Relaxed structures from a DFT study of the reaction 2 Bi (top layer) → Bi2(g) + a dimer vacancy (desorption of a group V dimer) at the two atoms of one dimer (bare Bi and bare Bi) on clean Ge(001)-2×1

They can include metastable forms and reference structures, such as a clean host or a free molecule. Learned potentials proposed many of the starting structures, and made any amorphous part.

A slab (Bi2Ge110H32), relaxed in r2SCAN+rVV10 with the first 64 atoms held:
144
Lattice="16.001 0 0 0 16.001 0 0 0 22.5" pbc="T T F"
H 2 0.829 6
H 6 0.829 6
H 10.001 0.829 6
H 14.001 0.829 6
H 2 3.171 6
H 6 3.171 6
H 10.001 3.171 6
H 14.001 3.171 6
H 2 4.829 6
H 6 4.829 6
H 10.001 4.829 6
H 14.001 4.829 6
H 2 7.171 6
H 6 7.171 6
H 10.001 7.171 6
H 14.001 7.171 6
H 2 8.83 6
H 6 8.83 6
H 10.001 8.83 6
H 14.001 8.83 6
H 2 11.172 6
H 6 11.172 6
H 10.001 11.172 6
H 14.001 11.172 6
H 2 12.83 6
H 6 12.83 6
H 10.001 12.83 6
H 14.001 12.83 6
H 2 15.172 6
H 6 15.172 6
H 10.001 15.172 6
H 14.001 15.172 6
Ge 2 2 7
Ge 6 2 7
Ge 10.001 2 7
Ge 14.001 2 7
Ge 2 6 7
Ge 6 6 7
Ge 10.001 6 7
Ge 14.001 6 7
Ge 2 10.001 7
Ge 6 10.001 7
Ge 10.001 10.001 7
Ge 14.001 10.001 7
Ge 2 14.001 7
Ge 6 14.001 7
Ge 10.001 14.001 7
Ge 14.001 14.001 7
Ge 0 2 8.414
Ge 4 2 8.414
Ge 8.001 2 8.414
Ge 12.001 2 8.414
Ge 0 6 8.414
Ge 4 6 8.414
Ge 8.001 6 8.414
Ge 12.001 6 8.414
Ge 0 10.001 8.414
Ge 4 10.001 8.414
Ge 8.001 10.001 8.414
Ge 12.001 10.001 8.414
Ge 0 14.001 8.414
Ge 4 14.001 8.414
Ge 8.001 14.001 8.414
Ge 12.001 14.001 8.414
Ge 4.064 0 9.821
Ge 7.991 0 9.826
Ge 12.067 0 9.822
Ge 15.989 0 9.825
Ge 4.016 4 9.824
Ge 7.946 4.001 9.828
Ge 12.009 3.999 9.824
Ge 15.943 3.999 9.82
Ge 4.066 8 9.827
Ge 7.974 8.001 9.819
Ge 12.051 8 9.821
Ge 15.986 8.001 9.826
Ge 4.016 12.001 9.824
Ge 7.945 12.001 9.828
Ge 12.01 12.002 9.823
Ge 15.942 12.002 9.82
Ge 2.034 0.001 11.143
Ge 10.04 0.001 11.146
Ge 1.97 4 11.144
Ge 2.032 8.002 11.145
Ge 10.016 8.001 11.133
Ge 1.97 12.001 11.143
Ge 9.976 4.018 11.161
Ge 9.976 11.982 11.16
Ge 6.029 0 11.326
Ge 14.032 0 11.329
Ge 5.973 4.003 11.328
Ge 13.972 3.991 11.317
Ge 6.028 8.001 11.343
Ge 14.019 8.001 11.323
Ge 5.973 11.999 11.328
Ge 13.971 12.01 11.317
Ge 1.999 2.001 12.534
Ge 9.997 2.003 12.537
Ge 2 6 12.534
Ge 9.956 6.029 12.533
Ge 2 10.002 12.535
Ge 9.955 9.973 12.535
Ge 1.999 14.001 12.532
Ge 9.997 13.998 12.533
Ge 5.995 1.999 12.784
Ge 13.999 1.999 12.79
Ge 6.012 5.991 12.801
Ge 14.014 5.991 12.771
Ge 6.011 10.011 12.799
Ge 14.013 10.01 12.771
Ge 5.995 14.003 12.785
Ge 13.999 14.002 12.792
Ge 11.916 1.841 14.136
Ge 3.912 1.872 14.127
Ge 0.085 2.126 14.127
Ge 8.077 2.113 14.126
Ge 0.087 5.864 14.131
Ge 8.11 5.891 14.117
Ge 11.896 6.013 14.058
Ge 3.917 6.129 14.125
Ge 3.918 9.874 14.125
Ge 11.896 9.988 14.06
Ge 0.086 10.132 14.13
Ge 8.108 10.108 14.118
Ge 0.086 13.87 14.126
Ge 8.079 13.888 14.123
Ge 3.911 14.131 14.127
Ge 11.914 14.159 14.134
Ge 8.985 0 14.916
Ge 10.954 3.929 14.911
Ge 3.014 4.002 14.915
Ge 0.981 7.998 14.915
Ge 3.014 12 14.915
Ge 10.952 12.072 14.911
Ge 0.986 15.999 14.913
Ge 3.376 0.001 15.741
Ge 0.621 3.993 15.744
Ge 8.577 3.996 15.709
Ge 3.376 8.001 15.736
Ge 0.622 12.003 15.743
Ge 8.575 12.005 15.709
Ge 11.377 -0.001 15.757
Bi 8.382 8 15.845
Bi 11.468 8 15.893

A slab (Bi2Ge110H32), relaxed in r2SCAN+rVV10 with the first 64 atoms held:
144
Lattice="16.001 0 0 0 16.001 0 0 0 22.5" pbc="T T F"
H 2 0.829 6
H 6 0.829 6
H 10.001 0.829 6
H 14.001 0.829 6
H 2 3.171 6
H 6 3.171 6
H 10.001 3.171 6
H 14.001 3.171 6
H 2 4.829 6
H 6 4.829 6
H 10.001 4.829 6
H 14.001 4.829 6
H 2 7.171 6
H 6 7.171 6
H 10.001 7.171 6
H 14.001 7.171 6
H 2 8.83 6
H 6 8.83 6
H 10.001 8.83 6
H 14.001 8.83 6
H 2 11.172 6
H 6 11.172 6
H 10.001 11.172 6
H 14.001 11.172 6
H 2 12.83 6
H 6 12.83 6
H 10.001 12.83 6
H 14.001 12.83 6
H 2 15.172 6
H 6 15.172 6
H 10.001 15.172 6
H 14.001 15.172 6
Ge 2 2 7
Ge 6 2 7
Ge 10.001 2 7
Ge 14.001 2 7
Ge 2 6 7
Ge 6 6 7
Ge 10.001 6 7
Ge 14.001 6 7
Ge 2 10.001 7
Ge 6 10.001 7
Ge 10.001 10.001 7
Ge 14.001 10.001 7
Ge 2 14.001 7
Ge 6 14.001 7
Ge 10.001 14.001 7
Ge 14.001 14.001 7
Ge 0 2 8.414
Ge 4 2 8.414
Ge 8.001 2 8.414
Ge 12.001 2 8.414
Ge 0 6 8.414
Ge 4 6 8.414
Ge 8.001 6 8.414
Ge 12.001 6 8.414
Ge 0 10.001 8.414
Ge 4 10.001 8.414
Ge 8.001 10.001 8.414
Ge 12.001 10.001 8.414
Ge 0 14.001 8.414
Ge 4 14.001 8.414
Ge 8.001 14.001 8.414
Ge 12.001 14.001 8.414
Ge 4.012 0 9.825
Ge 7.934 0 9.821
Ge 12.01 -0.001 9.825
Ge 15.937 0 9.822
Ge 4.059 3.999 9.82
Ge 7.991 3.999 9.823
Ge 12.055 4 9.828
Ge 15.985 4 9.823
Ge 4.015 8 9.826
Ge 7.949 8 9.821
Ge 12.027 8 9.82
Ge 15.936 8.001 9.827
Ge 4.059 12.002 9.82
Ge 7.992 12.002 9.824
Ge 12.056 12 9.828
Ge 15.986 12.002 9.824
Ge 1.966 0.001 11.144
Ge 9.962 0 11.144
Ge 2.031 4.002 11.143
Ge 1.969 8.001 11.146
Ge 9.985 8.001 11.133
Ge 2.031 12.003 11.144
Ge 10.025 4.019 11.16
Ge 10.026 11.984 11.162
Ge 5.97 0 11.33
Ge 13.972 -0.001 11.326
Ge 6.03 3.99 11.317
Ge 14.028 4.001 11.327
Ge 5.981 8 11.323
Ge 13.973 8 11.342
Ge 6.03 12.01 11.317
Ge 14.028 11.998 11.327
Ge 2 2.002 12.532
Ge 10.004 2.003 12.531
Ge 1.998 6 12.537
Ge 10.046 6.028 12.535
Ge 2 10.003 12.533
Ge 10.045 9.973 12.534
Ge 2.001 14.002 12.535
Ge 10.004 14 12.537
Ge 6.002 1.998 12.793
Ge 14.006 1.998 12.784
Ge 5.988 5.99 12.772
Ge 13.99 5.989 12.798
Ge 5.986 10.009 12.772
Ge 13.99 10.011 12.8
Ge 6.003 14.002 12.791
Ge 14.006 14.001 12.784
Ge 8.089 1.842 14.133
Ge 0.088 1.869 14.127
Ge 3.913 2.127 14.125
Ge 11.921 2.111 14.122
Ge 3.914 5.864 14.132
Ge 11.893 5.892 14.117
Ge 8.105 6.013 14.061
Ge 0.081 6.125 14.127
Ge 0.084 9.871 14.125
Ge 8.105 9.989 14.059
Ge 3.912 10.133 14.13
Ge 11.892 10.109 14.117
Ge 3.916 13.87 14.129
Ge 11.924 13.888 14.127
Ge 0.087 14.128 14.129
Ge 8.086 14.16 14.136
Ge 11.015 -0.001 14.917
Ge 9.052 3.929 14.908
Ge 0.982 3.999 14.92
Ge 3.018 7.997 14.914
Ge 0.985 11.998 14.917
Ge 9.049 12.072 14.911
Ge 3.013 15.998 14.912
Ge 3.376 3.993 15.744
Ge 11.429 3.995 15.707
Ge 0.624 7.998 15.736
Ge 3.378 12.003 15.745
Ge 11.424 12.004 15.709
Ge 0.624 15.999 15.741
Ge 8.623 0.001 15.757
Bi 11.621 8.001 15.844
Bi 8.535 8.001 15.894

A slab (Bi2Ge110H32), relaxed in r2SCAN+rVV10 with the first 64 atoms held:
144
Lattice="16.001 0 0 0 16.001 0 0 0 25" pbc="T T F"
H 2 0.829 6
H 6 0.829 6
H 10.001 0.829 6
H 14.001 0.829 6
H 2 3.171 6
H 6 3.171 6
H 10.001 3.171 6
H 14.001 3.171 6
H 2 4.829 6
H 6 4.829 6
H 10.001 4.829 6
H 14.001 4.829 6
H 2 7.171 6
H 6 7.171 6
H 10.001 7.171 6
H 14.001 7.171 6
H 2 8.83 6
H 6 8.83 6
H 10.001 8.83 6
H 14.001 8.83 6
H 2 11.172 6
H 6 11.172 6
H 10.001 11.172 6
H 14.001 11.172 6
H 2 12.83 6
H 6 12.83 6
H 10.001 12.83 6
H 14.001 12.83 6
H 2 15.172 6
H 6 15.172 6
H 10.001 15.172 6
H 14.001 15.172 6
Ge 2 2 7
Ge 6 2 7
Ge 10.001 2 7
Ge 14.001 2 7
Ge 2 6 7
Ge 6 6 7
Ge 10.001 6 7
Ge 14.001 6 7
Ge 2 10.001 7
Ge 6 10.001 7
Ge 10.001 10.001 7
Ge 14.001 10.001 7
Ge 2 14.001 7
Ge 6 14.001 7
Ge 10.001 14.001 7
Ge 14.001 14.001 7
Ge 0 2 8.414
Ge 4 2 8.414
Ge 8.001 2 8.414
Ge 12.001 2 8.414
Ge 0 6 8.414
Ge 4 6 8.414
Ge 8.001 6 8.414
Ge 12.001 6 8.414
Ge 0 10.001 8.414
Ge 4 10.001 8.414
Ge 8.001 10.001 8.414
Ge 12.001 10.001 8.414
Ge 0 14.001 8.414
Ge 4 14.001 8.414
Ge 8.001 14.001 8.414
Ge 12.001 14.001 8.414
Ge 4.012 0 9.825
Ge 7.934 0 9.821
Ge 12.01 -0.001 9.825
Ge 15.937 0 9.822
Ge 4.059 3.999 9.82
Ge 7.991 3.999 9.823
Ge 12.055 4 9.828
Ge 15.985 4 9.823
Ge 4.015 8 9.826
Ge 7.949 8 9.821
Ge 12.027 8 9.82
Ge 15.936 8.001 9.827
Ge 4.059 12.002 9.82
Ge 7.992 12.002 9.824
Ge 12.056 12 9.828
Ge 15.986 12.002 9.824
Ge 1.966 0.001 11.144
Ge 9.962 0 11.144
Ge 2.031 4.002 11.143
Ge 1.969 8.001 11.146
Ge 9.985 8.001 11.133
Ge 2.031 12.003 11.144
Ge 10.024 4.019 11.16
Ge 10.026 11.984 11.162
Ge 5.97 0 11.33
Ge 13.972 -0.001 11.326
Ge 6.03 3.99 11.317
Ge 14.028 4.001 11.327
Ge 5.981 8 11.323
Ge 13.973 8 11.342
Ge 6.03 12.01 11.317
Ge 14.028 11.998 11.327
Ge 2 2.002 12.532
Ge 10.004 2.003 12.531
Ge 1.998 6 12.537
Ge 10.046 6.028 12.535
Ge 2 10.003 12.533
Ge 10.045 9.973 12.534
Ge 2.001 14.002 12.535
Ge 10.004 14 12.537
Ge 6.002 1.998 12.793
Ge 14.006 1.998 12.784
Ge 5.988 5.99 12.772
Ge 13.99 5.989 12.798
Ge 5.986 10.009 12.772
Ge 13.99 10.011 12.8
Ge 6.003 14.002 12.791
Ge 14.006 14.001 12.784
Ge 8.089 1.842 14.133
Ge 0.088 1.869 14.127
Ge 3.913 2.127 14.125
Ge 11.921 2.111 14.122
Ge 3.914 5.864 14.132
Ge 11.893 5.892 14.117
Ge 8.105 6.013 14.061
Ge 0.081 6.125 14.127
Ge 0.084 9.871 14.125
Ge 8.105 9.989 14.059
Ge 3.912 10.133 14.13
Ge 11.892 10.109 14.117
Ge 3.916 13.87 14.129
Ge 11.924 13.888 14.127
Ge 0.087 14.128 14.129
Ge 8.086 14.16 14.136
Ge 11.015 -0.001 14.917
Ge 9.052 3.929 14.908
Ge 0.982 3.999 14.92
Ge 3.018 7.997 14.914
Ge 0.985 11.998 14.917
Ge 9.049 12.072 14.911
Ge 3.013 15.998 14.912
Ge 3.376 3.993 15.744
Ge 11.429 3.994 15.707
Ge 0.624 7.998 15.736
Ge 3.378 12.003 15.745
Ge 11.424 12.004 15.709
Ge 0.624 15.999 15.741
Ge 8.623 0.001 15.757
Bi 11.621 8.001 15.844
Bi 8.535 8.001 15.894
